Relaxed structures from a DFT study of a C dangling bond (backed by three Si) near the interface of SiO2 on the polar faces of 4H-SiC (model 3)

They can include metastable forms and reference structures, such as a clean host or a free molecule. Learned potentials proposed many of the starting structures, and made any amorphous part.

A reaction's end (C91H9O62Si119, net moment 1 μB), relaxed in HSE06:
281
Lattice="11.0972 0 0 -0.4268 11.089 0 -0.2774 0.1456 26.3739" pbc="T T T"
C 4.117 4.501 0.619
C 3.275 7.49 0.598
C 8.033 0.796 0.685
C 5.028 1.532 0.715
C 10.13 3.019 0.745
C 7.132 3.771 0.688
C 5.508 9.653 0.694
C 0.037 0.06 0.762
C 1.956 2.188 0.763
C 1.157 5.223 0.774
C 9.295 5.974 0.802
C 6.311 6.717 0.775
C 0.334 8.178 0.807
C 8.513 8.985 0.826
C 2.411 10.418 0.844
Si 9.772 1.271 1.29
Si 6.736 2.034 1.322
Si 3.712 2.757 1.252
Si 8.847 4.249 1.332
Si 5.845 4.988 1.315
Si 2.866 5.746 1.282
Si 5.011 7.948 1.313
Si 4.186 10.891 1.296
Si 0.726 3.501 1.358
Si -0.105 6.461 1.382
Si 8.028 7.211 1.361
Si 2.03 8.664 1.384
Si 10.23 9.452 1.421
Si 7.177 10.189 1.378
Si 1.625 0.549 1.635
C 9.73 1.281 3.211
C 6.728 2.027 3.209
C 3.722 2.767 3.176
C 0.747 3.503 3.246
C 8.854 4.243 3.225
C 5.858 4.986 3.204
C 2.886 5.737 3.191
C 8.016 7.221 3.242
C 5.009 7.947 3.208
C 7.167 10.168 3.249
C 4.168 10.893 3.208
C -0.098 6.465 3.264
C 2.041 8.672 3.27
C 10.178 9.432 3.295
C 1.615 0.548 3.424
Si 8.44 2.515 3.844
Si 5.436 3.261 3.827
Si 2.459 4.007 3.838
Si 7.576 5.48 3.845
Si 4.584 6.221 3.841
Si 6.301 0.303 3.854
Si 3.345 1.054 3.895
Si 0.311 1.798 3.917
Si 10.565 4.742 3.87
Si 1.611 6.95 3.88
Si 9.726 7.702 3.889
Si 6.723 8.438 3.856
Si 3.743 9.175 3.87
Si 8.88 10.658 3.881
Si 0.769 9.891 3.954
C 6.302 0.299 5.746
C 8.438 2.517 5.741
C 5.443 3.261 5.725
C 2.464 4.006 5.739
C 7.579 5.48 5.739
C 4.588 6.222 5.735
C 6.722 8.433 5.748
C 3.331 1.051 5.778
C 0.322 1.793 5.794
C 10.573 4.745 5.761
C 1.613 6.957 5.77
C 9.721 7.701 5.776
C 3.741 9.179 5.762
C 0.763 9.906 5.825
C 8.87 10.653 5.771
Si 1.613 0.558 6.41
Si 9.714 1.29 6.388
Si 6.725 2.027 6.353
Si 3.743 2.78 6.374
Si 0.759 3.52 6.39
Si 8.865 4.249 6.361
Si 5.867 4.989 6.353
Si 2.889 5.727 6.38
Si -0.094 6.471 6.393
Si 8.009 7.206 6.372
Si 5.015 7.942 6.376
Si 2.043 8.675 6.416
Si 10.145 9.42 6.418
Si 7.158 10.154 6.375
Si 4.173 10.899 6.388
C 6.723 2.024 8.234
C 8.874 4.254 8.24
C 5.864 4.991 8.237
C 1.607 0.56 8.302
C 9.718 1.285 8.261
C 3.736 2.778 8.253
C 0.764 3.519 8.277
C 2.885 5.73 8.269
C -0.087 6.481 8.281
C 8.016 7.208 8.253
C 5.012 7.939 8.262
C 2.038 8.68 8.303
C 10.147 9.425 8.306
C 7.159 10.145 8.26
C 4.165 10.897 8.268
Si 7.158 3.758 8.835
Si 10.991 0.064 8.933
Si 8.01 0.787 8.863
Si 5.005 1.542 8.873
Si 2.043 2.289 8.921
Si 10.149 3.009 8.876
Si 4.154 4.495 8.889
Si 1.183 5.245 8.915
Si 9.302 5.985 8.881
Si 6.31 6.718 8.868
Si 3.309 7.444 8.925
Si 0.332 8.202 8.949
Si 8.446 8.92 8.922
Si 5.447 9.663 8.886
Si 2.46 10.408 8.92
C 8.004 0.775 10.732
C 7.163 3.761 10.695
C 6.319 6.722 10.743
C -0.113 0.072 10.841
C 4.994 1.541 10.754
C 2.046 2.296 10.827
C 10.15 2.999 10.752
C 4.145 4.496 10.78
C 1.177 5.25 10.811
C 9.32 5.99 10.764
C 3.299 7.44 10.832
C 8.457 8.911 10.833
C 5.444 9.656 10.769
C 2.456 10.413 10.812
C 0.338 8.218 10.866
Si 6.723 2.028 11.276
Si 8.882 4.254 11.304
Si 5.875 4.992 11.299
Si 1.607 0.568 11.437
Si 9.667 1.3 11.425
Si 0.74 3.524 11.409
Si 8.025 7.165 11.433
Si 5.025 7.925 11.387
Si 7.156 10.144 11.383
Si 4.173 10.899 11.389
Si 3.762 2.787 11.468
Si 2.873 5.71 11.474
Si -0.085 6.486 11.462
Si 2.051 8.705 11.493
Si 10.15 9.446 11.514
C 6.717 2.007 13.084
C 8.91 4.266 13.124
C 5.857 4.998 13.113
C 1.607 0.603 13.318
C 9.61 1.314 13.348
C 0.709 3.532 13.287
C 5.03 7.891 13.259
C 7.142 10.119 13.256
C 4.192 10.894 13.272
C 3.797 2.794 13.445
C 2.865 5.688 13.431
C -0.06 6.501 13.379
C 8.029 7.116 13.356
C 2.084 8.736 13.427
C 10.156 9.473 13.473
Si 6.327 0.344 13.765
Si 0.239 1.81 13.835
Si 8.283 2.667 13.847
Si 6.743 8.361 13.834
Si 3.362 1.036 13.913
Si 5.652 3.313 13.877
Si 10.514 4.775 13.883
Si 7.537 5.274 13.868
Si 4.634 6.149 13.855
Si 2.39 3.926 14.034
Si 1.652 7.01 14.032
Si 9.716 7.696 14.007
Si 3.86 9.172 13.958
Si 8.778 10.674 13.992
Si 0.809 10.008 14.064
C 7.164 3.741 15.09
O 6.452 0.565 15.379
O 0.088 1.886 15.445
O 3.421 0.856 15.535
O 10.209 4.85 15.513
O 4.855 5.943 15.464
H 9.697 7.666 15.489
O 6.714 8.257 15.457
O 4.237 9.147 15.588
O 8.459 10.689 15.625
O 2.048 3.65 15.664
O 1.771 7.212 15.669
O 1.013 10.263 15.708
H 7.167 3.735 16.174
Si 7.111 11.107 16.442
Si 1.01 2.667 16.509
Si 5.559 8.745 16.479
Si 2.394 0.188 16.588
Si 10.515 4.904 17.097
Si 4.712 6.049 17.059
Si 1.865 6.775 17.223
O 1.7 1.468 17.325
O 6.306 9.951 17.264
O 7.903 1.203 17.456
O 0.003 3.45 17.501
O 0.593 5.89 17.496
O 3.179 5.894 17.48
O 5.226 7.531 17.49
O 5.5 4.854 17.781
O 2.713 10.557 17.811
O 9.331 5.515 18.023
O 1.83 7.867 18.414
Si 7.601 1.666 18.951
O 7.04 3.179 18.999
Si 5.73 4.106 19.192
Si 9.634 6.288 19.444
O 10.522 7.661 19.434
Si 2.582 10.553 19.424
O 4.474 3.187 19.635
O 6.524 0.693 19.68
Si 0.923 8.233 19.718
O 8.996 1.583 19.768
O 1.164 9.843 19.836
O 3.836 9.64 19.915
O 8.187 6.703 20.008
O 3.064 0.958 20.064
O 5.997 5.236 20.31
O 10.419 5.188 20.353
O 5.885 7.89 20.484
Si 3.847 2.196 20.764
Si 6.774 6.573 20.767
Si 4.788 8.952 21.024
O 1.383 7.641 21.166
Si 6.28 0.616 21.291
Si 9.063 1.67 21.373
O 5.027 1.554 21.67
O 5.593 10.174 21.738
O 2.921 3.067 21.756
O 9.46 3.159 21.795
Si 10.355 4.491 21.805
O 10.118 0.633 22.006
O 7.606 1.25 21.968
O 3.837 8.141 22.034
O 2.808 5.714 22.097
Si 2.493 7.293 22.292
O 0.697 4.179 22.441
O 7.082 6.4 22.35
Si 2.299 4.273 22.626
O 9.586 5.524 22.755
O 8.77 9.627 23.284
Si 8.216 5.995 23.415
Si 9.506 11.058 23.459
O 2.053 7.622 23.852
O -0.123 11.055 24.13
O 2.7 4.204 24.209
O 8.65 7.269 24.287
Si 8.072 8.738 24.439
O 9.021 0.82 24.474
O 7.714 4.934 24.494
O 6.467 8.643 24.547
O 5.256 4.099 24.635
H 0.025 6.339 24.552
O 7.161 2.442 24.68
O 3.978 9.113 24.704
O 5.953 11.12 24.693
O 4.084 6.401 24.777
Si 3.907 4.82 25.123
Si 3.186 7.734 25.061
Si 7.593 1 25.207
Si 6.744 3.879 25.211
Si 5.394 9.687 25.215
Si 0.824 0.407 25.583
O 1.365 1.977 25.736
O 8.565 9.403 25.816
O 1.744 10.565 25.811
H 4.756 1.66 25.991
H 9.89 3.189 26.022
H 0.823 5.359 26.049
H 9.05 6.139 26.087
H 6.053 6.865 26.054
H 0.055 8.335 26.085

A reaction's end (C91H7O62Si119, net moment 1 μB), relaxed in HSE06:
279
Lattice="11.0972 0 0 -0.4268 11.089 0 -0.2774 0.1456 26.3739" pbc="T T T"
C 4.114 4.493 0.606
C 3.263 7.485 0.591
C 8.023 0.787 0.679
C 5.019 1.524 0.705
C 10.123 3.008 0.728
C 7.121 3.759 0.683
C 1.148 5.217 0.738
C 5.5 9.644 0.685
C 0.03 0.054 0.754
C 1.948 2.182 0.75
C 6.294 6.709 0.76
C 0.325 8.178 0.786
C 8.501 8.989 0.817
C 2.403 10.412 0.835
C 9.276 5.966 0.923
Si 3.705 2.75 1.24
Si 9.763 1.261 1.28
Si 6.726 2.024 1.315
Si 0.717 3.497 1.339
Si 8.834 4.226 1.313
Si 5.838 4.98 1.306
Si 2.858 5.739 1.265
Si -0.103 6.459 1.349
Si 8.004 7.218 1.338
Si 4.998 7.941 1.305
Si 4.178 10.883 1.286
Si 2.02 8.66 1.375
Si 10.22 9.446 1.41
Si 7.164 10.185 1.377
Si 1.617 0.544 1.626
C 9.722 1.274 3.202
C 6.719 2.02 3.202
C 3.714 2.761 3.166
C 0.739 3.498 3.229
C 8.846 4.232 3.217
C 5.851 4.98 3.194
C 2.878 5.73 3.175
C -0.102 6.46 3.246
C 8.003 7.221 3.233
C 4.999 7.941 3.2
C 7.156 10.164 3.245
C 4.16 10.887 3.2
C 2.032 8.667 3.26
C 10.17 9.425 3.284
C 1.607 0.543 3.414
Si 6.292 0.298 3.849
Si 8.431 2.505 3.838
Si 5.429 3.255 3.818
Si 2.451 4.001 3.826
Si 7.569 5.475 3.832
Si 4.576 6.215 3.83
Si 3.337 1.048 3.886
Si 0.303 1.793 3.906
Si 10.558 4.736 3.855
Si 1.606 6.944 3.868
Si 9.718 7.695 3.873
Si 6.711 8.435 3.851
Si 3.734 9.169 3.861
Si 0.76 9.885 3.945
Si 8.872 10.651 3.873
C 6.295 0.294 5.74
C 8.431 2.51 5.734
C 5.437 3.256 5.716
C 2.457 4 5.728
C 10.567 4.74 5.748
C 7.572 5.475 5.728
C 4.581 6.216 5.725
C 6.714 8.428 5.742
C 3.324 1.045 5.77
C 0.315 1.788 5.784
C 1.607 6.951 5.76
C 9.715 7.694 5.764
C 3.734 9.173 5.754
C 0.756 9.9 5.816
C 8.864 10.646 5.763
Si 6.718 2.022 6.347
Si 5.861 4.984 6.344
Si 1.606 0.553 6.402
Si 9.708 1.284 6.381
Si 3.736 2.774 6.365
Si 0.753 3.515 6.381
Si 8.859 4.243 6.351
Si 2.883 5.721 6.371
Si -0.1 6.465 6.383
Si 8.003 7.2 6.362
Si 5.008 7.936 6.369
Si 2.036 8.669 6.407
Si 10.138 9.414 6.409
Si 7.151 10.148 6.368
Si 4.166 10.893 6.381
C 6.717 2.019 8.227
C 3.73 2.773 8.245
C 8.869 4.248 8.232
C 5.859 4.985 8.229
C 8.011 7.203 8.245
C 1.602 0.554 8.294
C 9.713 1.28 8.254
C 0.759 3.514 8.268
C 2.88 5.724 8.261
C -0.093 6.475 8.273
C 5.006 7.933 8.255
C 2.032 8.675 8.295
C 10.142 9.419 8.298
C 7.154 10.14 8.254
C 4.159 10.891 8.261
Si 7.153 3.754 8.828
Si 10.986 0.058 8.926
Si 8.005 0.782 8.856
Si 5 1.537 8.866
Si 2.038 2.284 8.914
Si 10.144 3.003 8.868
Si 4.149 4.489 8.882
Si 1.178 5.24 8.908
Si 9.297 5.98 8.874
Si 6.306 6.712 8.861
Si 3.303 7.438 8.918
Si 0.327 8.196 8.941
Si 8.441 8.915 8.915
Si 5.442 9.657 8.88
Si 2.455 10.402 8.913
C 8 0.77 10.726
C 4.99 1.536 10.747
C 10.146 2.994 10.745
C 7.159 3.756 10.689
C 6.315 6.716 10.737
C 10.98 0.067 10.835
C 2.042 2.291 10.821
C 4.142 4.491 10.773
C 1.174 5.244 10.806
C 9.317 5.985 10.757
C 3.296 7.434 10.826
C 8.453 8.905 10.827
C 5.44 9.65 10.763
C 2.452 10.408 10.806
C 0.334 8.212 10.86
Si 6.719 2.023 11.27
Si 8.879 4.249 11.299
Si 5.871 4.987 11.294
Si 1.604 0.562 11.431
Si 9.663 1.295 11.419
Si 0.736 3.519 11.404
Si 8.021 7.159 11.428
Si 5.021 7.919 11.383
Si 7.152 10.139 11.378
Si 4.17 10.894 11.384
Si 3.758 2.781 11.461
Si 2.87 5.704 11.47
Si -0.088 6.481 11.457
Si 2.048 8.699 11.487
Si 10.147 9.44 11.508
C 6.714 2.003 13.077
C 8.908 4.261 13.12
C 5.854 4.993 13.108
C 1.605 0.597 13.313
C 9.608 1.309 13.343
C 0.707 3.527 13.283
C 5.028 7.885 13.255
C 7.14 10.115 13.251
C 4.191 10.89 13.266
C 3.795 2.788 13.439
C 2.864 5.683 13.43
C -0.062 6.495 13.376
C 8.026 7.111 13.352
C 2.082 8.73 13.421
C 10.155 9.468 13.467
Si 6.326 0.34 13.762
Si 0.237 1.804 13.83
Si 8.28 2.662 13.842
Si 6.741 8.356 13.83
Si 3.36 1.031 13.908
Si 5.649 3.307 13.871
Si 10.511 4.769 13.882
Si 7.535 5.269 13.864
Si 4.634 6.143 13.857
Si 2.388 3.919 14.03
Si 1.65 7.004 14.029
Si 9.713 7.691 14.002
Si 3.858 9.168 13.952
Si 8.777 10.668 13.986
Si 0.808 10.002 14.059
C 7.161 3.735 15.085
O 6.461 0.569 15.376
O 0.088 1.876 15.441
O 3.422 0.849 15.53
O 10.206 4.843 15.513
O 4.865 5.937 15.468
H 9.694 7.662 15.485
O 6.71 8.256 15.454
O 4.236 9.15 15.58
O 8.462 10.683 15.619
O 2.048 3.639 15.66
O 1.772 7.206 15.665
O 1.016 10.254 15.702
H 7.165 3.73 16.17
Si 7.118 11.108 16.44
Si 1.012 2.654 16.505
Si 5.556 8.751 16.475
Si 2.399 0.176 16.584
Si 10.517 4.892 17.099
Si 4.719 6.054 17.064
Si 1.869 6.764 17.219
O 1.703 1.455 17.321
O 6.305 9.955 17.258
O 7.925 1.194 17.461
O 0.006 3.437 17.498
O 0.598 5.877 17.491
O 3.184 5.883 17.473
O 5.216 7.542 17.489
O 5.519 4.884 17.813
O 2.722 10.542 17.804
O 9.34 5.497 18.038
O 1.835 7.854 18.412
Si 7.618 1.667 18.953
O 7.05 3.177 18.985
Si 5.75 4.109 19.209
O 10.527 7.65 19.429
Si 2.601 10.534 19.418
Si 9.638 6.278 19.456
O 4.492 3.182 19.63
O 6.546 0.685 19.68
Si 0.928 8.221 19.716
O 9.008 1.61 19.782
O 1.181 9.829 19.836
O 3.854 9.617 19.908
O 8.192 6.702 20.014
O 3.087 0.942 20.051
O 6.033 5.204 20.361
O 10.411 5.188 20.386
O 5.889 7.851 20.544
Si 3.865 2.184 20.752
Si 6.805 6.549 20.816
Si 4.79 8.934 21.038
O 1.375 7.624 21.165
Si 6.292 0.603 21.289
Si 9.064 1.685 21.389
O 5.038 1.54 21.664
O 2.943 3.057 21.743
O 5.6 10.162 21.737
O 9.445 3.174 21.835
Si 10.371 4.491 21.84
O 10.115 0.633 22.008
O 7.609 1.245 21.973
O 3.815 8.148 22.047
O 2.807 5.707 22.099
Si 2.479 7.283 22.299
O 0.719 4.136 22.433
O 7.17 6.382 22.39
Si 2.316 4.255 22.618
O 9.679 5.54 22.834
O 8.765 9.608 23.284
Si 8.292 5.987 23.482
Si 9.496 11.045 23.454
O 2.025 7.603 23.859
O -0.133 11.038 24.126
O 2.722 4.181 24.2
O 8.675 7.26 24.381
Si 8.071 8.725 24.45
O 9.01 0.817 24.463
O 7.786 4.89 24.522
O 6.463 8.618 24.538
O 5.286 4.143 24.616
O 7.125 2.419 24.679
O 3.968 9.103 24.698
O 5.95 11.097 24.681
O 4.07 6.401 24.769
Si 3.918 4.819 25.111
Si 3.168 7.729 25.055
Si 7.583 0.984 25.199
Si 6.758 3.872 25.206
Si 5.39 9.666 25.205
Si 0.816 0.399 25.574
O 1.358 1.969 25.725
O 8.53 9.448 25.812
O 1.738 10.559 25.802
H 4.752 1.651 25.981
H 9.882 3.173 26.005
H 0.823 5.349 26.014
H 6.03 6.857 26.04
H 0.05 8.343 26.063
